Relaxed structures from a DFT study of the aqueous cleavage of the Si-N bond of Si(NH2)3-N(SiH3)2 (a cluster model of silicon nitride) by H3PO4; 3 further explicit waters

They can include metastable forms and fragments. Learned potentials proposed many of the starting structures.

The reactants' complex (21 H, 4 N, 7 O, 1 P and 3 Si atoms, singlet), relaxed in B3LYP-D4 in a continuum of water:
36
pbc="F F F"
N -0.421 -0.705 -2.215
Si 0.118 -1.147 -0.652
N 1.781 -0.798 -0.524
N -0.806 0.036 0.387
N -0.31 -2.703 -0.084
Si 0.078 -3.235 1.543
Si -1.148 -3.825 -1.143
O 0.528 1.923 -2.716
P 0.155 3.077 -1.66
O -0.152 4.326 -2.417
O 1.497 3.341 -0.837
O -0.907 2.522 -0.727
O -1.249 3.453 1.789
O 0.108 1.332 2.785
O 2.205 1.602 1.012
H -1.423 -0.597 -2.382
H 0.006 -1.172 -3.018
H 2.413 -1.493 -0.128
H 2.228 -0.335 -1.316
H -1.783 -0.255 0.521
H -0.417 0.192 1.338
H -1.152 -3.64 2.265
H 1.018 -4.381 1.517
H 0.71 -2.085 2.232
H -1.306 -5.084 -0.376
H -0.364 -4.085 -2.374
H -2.482 -3.305 -1.526
H 0.179 1.013 -2.507
H -0.839 1.001 -0.055
H 1.727 2.657 -0.13
H -2.203 3.502 1.951
H -1.16 3.174 0.839
H 0.162 1.276 3.751
H -0.442 2.131 2.574
H 1.534 1.554 1.732
H 2.117 0.735 0.551

The products' complex (21 H, 4 N, 7 O, 1 P and 3 Si atoms, singlet), relaxed in B3LYP-D4 in a continuum of water:
36
pbc="F F F"
N 0.403 -2.861 0.73
Si -0.772 -1.456 0.015
N -1.885 -0.022 -0.716
N -1.204 -2.464 -1.286
N 1.323 2.025 -2.263
Si 0.371 3.385 -1.798
Si 1.131 0.979 -3.62
O 1.888 -0.645 2.017
P 1.615 0.27 0.845
O 0.551 -0.435 -0.113
O 0.886 1.602 1.339
O 2.771 0.698 -0.003
O -0.108 -1.168 3.708
O -1.631 -1.352 1.426
O -0.937 1.402 3.261
H -0.101 -3.647 1.153
H 1.02 -2.456 1.448
H -1.785 0.83 -0.156
H -1.627 0.231 -1.675
H -1.169 -1.487 2.283
H -1.831 1.367 2.888
H 1.169 4.289 -0.933
H -0.871 3.031 -1.055
H -0.045 4.105 -3.029
H 0.013 0.003 -3.474
H 0.845 1.792 -4.83
H 2.38 0.201 -3.818
H -0.759 0.487 3.583
H -2.883 -0.253 -0.725
H -1.837 -2.19 -2.032
H -0.866 -3.413 -1.408
H 1.022 -3.252 0.013
H 0.122 -1.701 4.484
H 0.182 1.496 2.045
H 0.733 -1.007 3.199
H 1.887 1.614 -1.503

An intermediate (21 H, 4 N, 7 O, 1 P and 3 Si atoms, singlet), relaxed in B3LYP-D4 in a continuum of water:
36
pbc="F F F"
N 1.628 -0.806 -1.036
Si 0.241 -0.528 -0.053
N -0.888 -0.918 -1.624
N 1.429 0.071 1.389
N -0.467 -1.807 0.905
Si 0.374 -3.33 0.96
Si -2.002 -1.563 1.688
O 0.951 2.844 -0.096
P -0.596 2.481 0.086
O -1.014 2.981 1.437
O -0.625 0.885 0.1
O -1.394 2.938 -1.105
O -0.697 1.553 -3.303
O -0.035 1.517 3.495
O 1.885 1.81 -2.364
H 1.567 -1.348 -1.896
H 2.557 -0.895 -0.629
H -0.787 -0.2 -2.36
H -1.879 -0.917 -1.369
H 0.897 0.434 2.201
H 2.035 0.843 1.092
H -0.292 -4.217 1.941
H 0.384 -4 -0.367
H 1.787 -3.125 1.368
H -2.482 -2.864 2.21
H -1.911 -0.603 2.816
H -2.999 -1.032 0.724
H -0.702 -1.83 -2.051
H 2.047 -0.666 1.742
H 1.953 0.905 -1.982
H -1.045 2.118 -2.561
H -1.097 1.893 -4.117
H 1.34 2.554 -0.977
H -0.767 0.98 3.833
H 1.043 1.769 -2.877
H -0.44 2.074 2.779

An intermediate (21 H, 4 N, 7 O, 1 P and 3 Si atoms, singlet), relaxed in B3LYP-D4 in a continuum of water:
36
pbc="F F F"
N -1.356 1.089 -0.922
Si -0.371 0.304 0.56
N 1.036 1.681 0.252
N 0.808 -0.386 1.963
N -1.618 -0.986 0.849
Si -2.781 -0.699 2.096
Si -1.591 -2.448 -0.064
O 2.733 -0.55 -1.745
P 1.256 -0.746 -1.937
O 0.505 -0.751 -0.558
O 1.095 -2.264 -2.464
O 0.555 0.191 -2.893
O 1.131 2.817 -2.531
O -1.179 1.411 1.617
O 3.498 -0.233 0.801
H -0.919 0.858 -1.829
H -2.312 0.727 -0.936
H 1.984 1.296 0.35
H 1.014 2.136 -0.677
H -0.701 1.754 2.382
H 0.59 -1.373 2.123
H -3.587 -1.945 2.259
H -3.765 0.375 1.799
H -2.185 -0.436 3.432
H -1.657 -2.227 -1.535
H -2.793 -3.255 0.279
H -0.414 -3.316 0.207
H 4.255 0.37 0.834
H 0.961 2.44 0.933
H 0.699 0.078 2.87
H 1.81 -0.343 1.714
H -1.43 2.108 -0.862
H 0.333 3.317 -2.759
H 0.175 -2.504 -2.668
H 0.923 1.88 -2.776
H 3.299 -0.367 -0.164

An intermediate (21 H, 4 N, 7 O, 1 P and 3 Si atoms, singlet), relaxed in B3LYP-D4 in a continuum of water:
36
pbc="F F F"
N -1.428 -0.999 -0.889
Si -0.28 -0.229 0.562
N 0.726 -1.631 0.39
N 0.999 0.475 1.884
N -1.627 -0.155 1.674
Si -1.944 -1.548 2.666
Si -2.581 1.299 1.75
O 2.363 -1.335 -1.897
P 2.119 0.009 -2.736
O 0.654 -0.208 -3.353
O 3.144 0.044 -3.819
O 2.061 1.19 -1.78
O 3.525 0.998 0.506
O -0.131 1.16 -0.33
O -1.181 1.647 -2.826
H -2.218 -0.382 -1.098
H -1.83 -1.914 -0.666
H 0.333 -2.503 0.04
H 1.794 -1.414 -1.079
H 4.083 0.21 0.431
H 1.944 0.625 1.481
H -3.112 -1.274 3.533
H -0.769 -1.872 3.517
H -2.226 -2.743 1.828
H -3.179 1.614 0.427
H -1.756 2.464 2.161
H -3.667 1.106 2.738
H -0.962 2.547 -3.114
H 1.429 -1.84 1.097
H 1.112 -0.126 2.706
H 0.687 1.385 2.234
H -0.908 -1.104 -1.768
H 3.064 1.065 -0.369
H 0.005 0.543 -3.216
H 0.738 1.268 -0.822
H -0.982 1.628 -1.862

An intermediate (21 H, 4 N, 7 O, 1 P and 3 Si atoms, singlet), relaxed in B3LYP-D4 in a continuum of water:
36
pbc="F F F"
N -2.028 -0.807 0.387
Si -0.121 -0.366 0.185
N -0.187 0.408 1.747
N -0.492 0.389 -1.342
N 0.432 -2.023 0.124
Si 0.243 -2.929 -1.347
Si 1.122 -2.724 1.56
O -0.707 3.15 -1.172
P 0.095 3.621 0.136
O -0.785 3.045 1.359
O 1.441 2.924 0.163
O 0.06 5.11 0.184
O -3.32 1.831 0.666
O 1.628 0.361 0.065
O 3.253 -0.416 -1.863
H -2.207 -1.376 1.22
H -2.409 -1.336 -0.403
H 0.695 0.521 2.246
H -0.91 0.128 2.408
H 4.068 -0.804 -1.504
H 0.273 0.478 -2.011
H 1.185 -2.484 -2.408
H 0.489 -4.363 -1.072
H -1.133 -2.765 -1.883
H 2.204 -1.869 2.108
H 0.102 -2.894 2.627
H 1.683 -4.053 1.223
H -0.697 2.149 -1.264
H -0.562 2.077 1.56
H -1.339 0.118 -1.84
H 2.859 -1.122 -2.4
H -2.598 0.056 0.477
H -3.656 2.147 -0.187
H 1.63 1.383 0.074
H -2.538 2.392 0.845
H 2.231 0.041 -0.67

An intermediate (21 H, 4 N, 7 O, 1 P and 3 Si atoms, singlet), relaxed in B3LYP-D4 in a continuum of water:
36
pbc="F F F"
N -0.415 -1.212 -0.754
Si -0.37 -0.337 0.85
N 0.173 1.257 -0.144
N -0.788 -2.067 1.713
N -1.829 0.397 1.436
Si -1.745 1.367 2.889
Si -3.377 0.237 0.648
O 2.699 0.946 -1.475
P 2.586 -0.319 -2.326
O 2.118 -1.528 -1.512
O 4.136 -0.608 -2.772
O 1.766 -0.109 -3.592
O -0.802 0.452 -3.016
O 0.969 -0.306 1.782
O 3.214 0.926 1.114
H 0.607 -1.438 -1.044
H -0.938 -2.093 -0.774
H 1.086 1.177 -0.644
H -0.516 1.537 -0.85
H 1.775 0.245 1.561
H -1.679 -2.489 1.429
H -3.066 2.02 3.054
H -0.689 2.401 2.766
H -1.453 0.535 4.083
H -3.263 -0.834 -0.371
H -3.785 1.498 -0.02
H -4.424 -0.128 1.633
H 3.117 0.939 0.116
H 0.268 2.055 0.491
H -0.843 -1.943 2.729
H -0.063 -2.776 1.554
H -0.759 -0.634 -1.555
H 0.135 0.258 -3.306
H 4.22 -1.387 -3.345
H -1.369 0.109 -3.722
H 3.306 1.854 1.376

An intermediate (21 H, 4 N, 7 O, 1 P and 3 Si atoms, singlet), relaxed in B3LYP-D4 in a continuum of water:
36
pbc="F F F"
N -1.506 -0.365 -0.798
Si -0.131 0.327 0.374
N 0.336 -1.534 0.741
N 1.499 0.79 1.31
N -1.19 0.504 1.817
Si -1.951 -0.75 2.733
Si -1.492 2.142 2.332
O 3.413 -0.254 -0.489
P 2.458 -0.691 -1.573
O 1.008 0.161 -1.182
O 2.014 -2.143 -1.45
O 2.747 -0.218 -2.976
O -0.473 -2.526 -2.456
O -0.436 1.933 -0.133
O 0.551 1.284 -3.481
H -2.31 -0.75 -0.293
H -1.181 -1.105 -1.453
H -0.474 -2.163 0.758
H 0.968 -1.932 0.012
H 0.297 2.434 -0.516
H 2.349 0.454 0.81
H -2.317 -1.877 1.83
H -3.193 -0.262 3.376
H -1.074 -1.319 3.794
H -2.494 2.879 1.522
H -0.259 2.958 2.452
H -2.057 2.052 3.71
H 0.711 2.24 -3.518
H 0.814 -1.673 1.637
H 1.528 0.419 2.265
H 1.592 1.806 1.4
H -1.874 0.4 -1.37
H 0.474 -2.431 -2.174
H 0.688 0.69 -1.982
H -0.472 -2.344 -3.407
H 1.433 0.862 -3.624

An intermediate (21 H, 4 N, 7 O, 1 P and 3 Si atoms, singlet), relaxed in B3LYP-D4 in a continuum of water:
36
pbc="F F F"
N -1.286 1.482 -0.892
Si -0.003 0.786 0.366
N 1.204 2.225 -0.135
N 1.398 0.251 1.619
N -1.129 -0.815 0.833
Si -2.348 -0.538 2.134
Si -1.67 -1.795 -0.602
O 3.091 0.252 -0.777
P 2.074 -0.704 -1.411
O 0.633 -0.231 -0.844
O 2.258 -2.148 -0.945
O 1.96 -0.564 -2.925
O -0.142 1.013 -3.536
O -0.818 1.721 1.545
O 1.079 -2.609 1.395
H -0.962 1.34 -1.871
H -2.231 1.097 -0.828
H 2.103 1.788 -0.428
H 0.888 2.797 -0.923
H -0.39 1.893 2.393
H 1.287 -0.694 2.006
H -2.983 -1.852 2.399
H -3.37 0.398 1.629
H -1.679 -0.088 3.367
H -0.639 -2.779 -0.958
H -2.034 -0.92 -1.727
H -2.895 -2.503 -0.157
H 0.8 -3.533 1.467
H 1.395 2.877 0.632
H 1.532 0.885 2.413
H 2.291 0.225 1.097
H -1.407 2.489 -0.748
H 0.658 0.449 -3.333
H 1.537 -2.52 0.504
H 0.21 1.799 -3.978
H -0.412 -1.472 1.221

An intermediate (21 H, 4 N, 7 O, 1 P and 3 Si atoms, singlet), relaxed in B3LYP-D4 in a continuum of water:
36
pbc="F F F"
N 0.122 0.524 2.053
Si -0.919 0.173 0.689
N -2.448 -0.092 2.027
N -1.959 1.243 -0.156
N -1.059 -1.52 0.212
Si -1.798 -1.829 -1.329
Si -0.639 -2.878 1.197
O 2.265 -1.188 -0.435
P 1.749 0.154 -1.07
O 1.69 0.011 -2.556
O 2.823 1.222 -0.599
O 0.411 0.584 -0.454
O 2.358 -1.109 2.165
O 1.206 2.386 -3.806
O 2.308 3.585 -1.615
H 0.792 1.273 1.88
H -0.297 0.673 2.969
H -2.208 -0.732 2.79
H -3.273 -0.49 1.569
H 0.248 2.493 -3.907
H 1.638 4.07 -1.107
H -1.546 -3.256 -1.668
H -1.236 -0.986 -2.408
H -3.272 -1.627 -1.306
H -0.518 -2.447 2.612
H -1.694 -3.923 1.118
H 0.64 -3.519 0.798
H 2.348 -1.211 0.576
H -2.747 0.782 2.471
H -1.632 1.78 -0.952
H -2.906 1.481 0.118
H 1.503 -0.599 2.27
H 2.24 -1.944 2.642
H 1.843 3.277 -2.436
H 1.325 1.483 -3.416
H 2.641 2.159 -0.934

An intermediate (21 H, 4 N, 7 O, 1 P and 3 Si atoms, singlet), relaxed in B3LYP-D4 in a continuum of water:
36
pbc="F F F"
N 1.317 1.133 1.095
Si 0.129 -0.242 0.362
N 1.675 -1.246 0.116
N -0.794 -1.613 -0.642
N -0.752 -0.468 1.829
Si -1.966 0.706 2.293
Si -0.51 -1.827 2.9
O 0.23 2.438 -2.537
P -0.571 1.169 -2.295
O -0.42 0.898 -0.672
O -2.065 1.319 -2.526
O 0.032 -0.072 -2.951
O -3.454 -0.603 -1.265
O 2.586 2.243 -1.305
O 2.613 -0.362 -2.295
H 1.937 1.532 0.364
H 0.762 1.924 1.436
H 2.396 -1.11 0.835
H 1.525 -2.26 0.053
H 1.727 2.413 -1.794
H -0.467 -1.591 -1.621
H -1.421 2.081 2.186
H -2.326 0.415 3.702
H -3.182 0.612 1.451
H -1.806 -2.466 3.23
H 0.144 -1.407 4.164
H 0.361 -2.803 2.202
H 1.691 -0.274 -2.669
H 2.126 -0.958 -0.813
H -0.719 -2.576 -0.299
H -1.805 -1.379 -0.698
H 1.901 0.836 1.885
H -3.879 -0.188 -0.5
H 3.144 3.021 -1.453
H -2.993 0.146 -1.74
H 2.832 0.558 -2.027
